Relaxed point defects in Zr2Fe2SiGe (Pmn21)

Each is one defect in a periodic cell, named by the atoms that it adds and removes. Nearby atoms may have rearranged, and its site needn't be the most stable one. Unless it was free, the lattice is the bulk crystal's, which may come from another functional.

One Zr vacancy (Fe16Ge8Si8Zr15, net moment 35.4 μB), relaxed in r2SCAN:
47
Lattice="7.3788 6.6494 0 7.3788 -6.6494 0 0 -6.6494 -7.729" pbc="T T T"
Fe 3.68 -7.499 -7.288
Fe 7.379 -7.501 -7.268
Fe 11.077 -7.499 -7.288
Fe 7.379 -0.845 -7.317
Si 7.379 -3.235 -6.777
Si 7.379 -9.913 -6.747
Si 3.661 -3.255 -6.734
Si 11.097 -3.255 -6.734
Zr 1.84 -5.232 -6.394
Zr 5.544 -5.194 -6.357
Zr 9.214 -5.194 -6.357
Zr 12.918 -5.232 -6.394
Zr 5.534 -1.934 -5.257
Zr 9.223 -1.934 -5.257
Zr 5.563 -8.573 -5.21
Zr 9.194 -8.573 -5.21
Ge 3.688 -6.59 -4.863
Ge 11.07 -6.59 -4.863
Ge 7.379 0.057 -4.865
Ge 7.379 -6.594 -4.775
Fe 3.647 -4.093 -4.301
Fe 7.379 -4.094 -4.328
Fe 11.11 -4.093 -4.301
Fe 7.379 2.541 -4.294
Fe 5.507 -5.771 -3.419
Fe 9.25 -5.771 -3.419
Fe 5.535 0.862 -3.423
Fe 9.223 0.862 -3.423
Si 5.533 -3.403 -2.9
Si 9.225 -3.403 -2.9
Si 1.787 -3.334 -2.855
Si 12.971 -3.334 -2.855
Zr 3.712 -1.456 -2.511
Zr 11.045 -1.456 -2.511
Zr 7.379 -1.45 -2.505
Zr 7.379 -4.74 -1.39
Zr 3.684 1.92 -1.374
Zr 7.379 1.931 -1.364
Zr 11.073 1.92 -1.374
Ge 1.801 -0.128 -1.062
Ge 12.957 -0.128 -1.062
Ge 5.535 -0.065 -0.98
Ge 9.222 -0.065 -0.98
Fe 5.551 -2.562 -0.456
Fe 9.207 -2.562 -0.456
Fe 5.497 4.097 -0.445
Fe 9.261 4.097 -0.445

One Fe vacancy (Fe15Ge8Si8Zr16, net moment 30.6 μB), relaxed in r2SCAN:
47
Lattice="7.3788 6.6494 0 7.3788 -6.6494 0 0 -6.6494 -7.729" pbc="T T T"
Fe 3.691 -7.505 -7.27
Fe 11.066 -7.505 -7.27
Fe 7.379 -0.85 -7.268
Si 7.379 -9.843 -6.835
Si 7.379 -3.254 -6.761
Si 3.701 -3.249 -6.748
Si 11.057 -3.249 -6.748
Zr 1.829 -5.188 -6.361
Zr 12.929 -5.188 -6.361
Zr 5.52 -5.167 -6.328
Zr 9.238 -5.167 -6.328
Zr 5.545 -8.554 -5.275
Zr 9.213 -8.554 -5.275
Zr 5.543 -1.924 -5.23
Zr 9.215 -1.924 -5.23
Ge 3.68 -6.576 -4.849
Ge 7.379 -6.555 -4.824
Ge 11.078 -6.576 -4.849
Ge 7.379 0.073 -4.822
Fe 3.681 -4.085 -4.324
Fe 7.379 -4.074 -4.309
Fe 11.077 -4.085 -4.324
Fe 7.379 2.581 -4.34
Fe 5.521 -5.806 -3.388
Fe 9.237 -5.806 -3.388
Fe 5.529 0.851 -3.399
Fe 9.228 0.851 -3.399
Si 1.844 -3.389 -2.913
Si 5.519 -3.411 -2.889
Si 9.238 -3.411 -2.889
Si 12.914 -3.389 -2.913
Zr 7.379 -8.09 -2.488
Zr 3.692 -1.44 -2.493
Zr 11.066 -1.44 -2.493
Zr 7.379 -1.469 -2.448
Zr 7.379 -4.724 -1.381
Zr 3.721 1.901 -1.379
Zr 7.379 1.928 -1.385
Zr 11.037 1.901 -1.379
Ge 1.85 -0.062 -0.97
Ge 12.908 -0.062 -0.97
Ge 5.597 -0.109 -0.903
Ge 9.161 -0.109 -0.903
Fe 5.442 -2.576 -0.476
Fe 9.316 -2.576 -0.476
Fe 5.532 4.099 -0.451
Fe 9.226 4.099 -0.451

One Ge vacancy (Fe16Ge7Si8Zr16, net moment 33.3 μB), relaxed in r2SCAN:
47
Lattice="7.3788 6.6494 0 7.3788 -6.6494 0 0 -6.6494 -7.729" pbc="T T T"
Fe 3.676 -7.508 -7.261
Fe 7.379 -7.49 -7.271
Fe 11.081 -7.508 -7.261
Fe 7.379 -0.866 -7.264
Si 7.379 -3.253 -6.752
Si 7.379 -9.874 -6.735
Si 3.67 -3.261 -6.736
Si 11.087 -3.261 -6.736
Zr 5.517 -5.2 -6.355
Zr 9.241 -5.2 -6.355
Zr 1.774 -5.216 -6.308
Zr 12.984 -5.216 -6.308
Zr 5.527 -8.547 -5.232
Zr 9.231 -8.547 -5.232
Zr 5.547 -1.92 -5.248
Zr 9.211 -1.92 -5.248
Ge 3.637 -6.567 -4.818
Ge 7.379 -6.561 -4.837
Ge 11.12 -6.567 -4.818
Fe 3.708 -4.081 -4.313
Fe 7.379 -4.068 -4.322
Fe 11.049 -4.081 -4.313
Fe 7.379 2.552 -4.346
Fe 5.76 0.814 -3.485
Fe 8.998 0.814 -3.485
Fe 5.518 -5.787 -3.406
Fe 9.24 -5.787 -3.406
Si 1.845 -3.413 -2.898
Si 5.542 -3.392 -2.882
Si 9.215 -3.392 -2.882
Si 12.912 -3.413 -2.898
Zr 7.379 -8.101 -2.501
Zr 3.687 -1.455 -2.489
Zr 11.071 -1.455 -2.489
Zr 7.379 -1.416 -2.531
Zr 7.379 -4.716 -1.357
Zr 3.674 1.933 -1.362
Zr 7.379 1.936 -1.374
Zr 11.084 1.933 -1.362
Ge 1.841 -0.071 -0.976
Ge 5.529 -0.068 -0.979
Ge 9.229 -0.068 -0.979
Ge 12.917 -0.071 -0.976
Fe 5.519 4.081 -0.45
Fe 9.238 4.081 -0.45
Fe 5.54 -2.554 -0.446
Fe 9.218 -2.554 -0.446

One Si vacancy (Fe16Ge8Si7Zr16, net moment 33.4 μB), relaxed in r2SCAN:
47
Lattice="7.3788 6.6494 0 7.3788 -6.6494 0 0 -6.6494 -7.729" pbc="T T T"
Fe 7.379 -7.564 -7.272
Fe 3.672 -7.494 -7.277
Fe 11.085 -7.494 -7.277
Fe 7.379 -0.826 -7.267
Si 3.668 -3.245 -6.759
Si 7.379 -3.233 -6.759
Si 11.089 -3.245 -6.759
Zr 1.849 -5.191 -6.351
Zr 5.535 -5.186 -6.366
Zr 9.223 -5.186 -6.366
Zr 12.909 -5.191 -6.351
Zr 5.585 -8.605 -5.278
Zr 9.172 -8.605 -5.278
Zr 5.526 -1.926 -5.238
Zr 9.232 -1.926 -5.238
Ge 3.71 -6.596 -4.863
Ge 7.379 -6.579 -4.87
Ge 11.047 -6.596 -4.863
Ge 7.379 0.071 -4.848
Fe 3.679 -4.1 -4.324
Fe 7.379 -4.093 -4.317
Fe 11.079 -4.1 -4.324
Fe 7.379 2.525 -4.276
Fe 5.548 -5.792 -3.413
Fe 9.209 -5.792 -3.413
Fe 5.517 0.843 -3.41
Fe 9.24 0.843 -3.41
Si 1.845 -3.402 -2.888
Si 5.532 -3.399 -2.897
Si 9.226 -3.399 -2.897
Si 12.912 -3.402 -2.888
Zr 7.379 -8.096 -2.509
Zr 3.676 -1.442 -2.509
Zr 7.379 -1.439 -2.489
Zr 11.082 -1.442 -2.509
Zr 3.691 1.933 -1.373
Zr 7.379 1.929 -1.36
Zr 11.067 1.933 -1.373
Zr 7.379 -4.669 -1.331
Ge 1.835 -0.053 -0.991
Ge 5.529 -0.071 -0.981
Ge 9.228 -0.071 -0.981
Ge 12.922 -0.053 -0.991
Fe 5.607 -2.576 -0.414
Fe 9.15 -2.576 -0.414
Fe 5.522 4.106 -0.449
Fe 9.236 4.106 -0.449
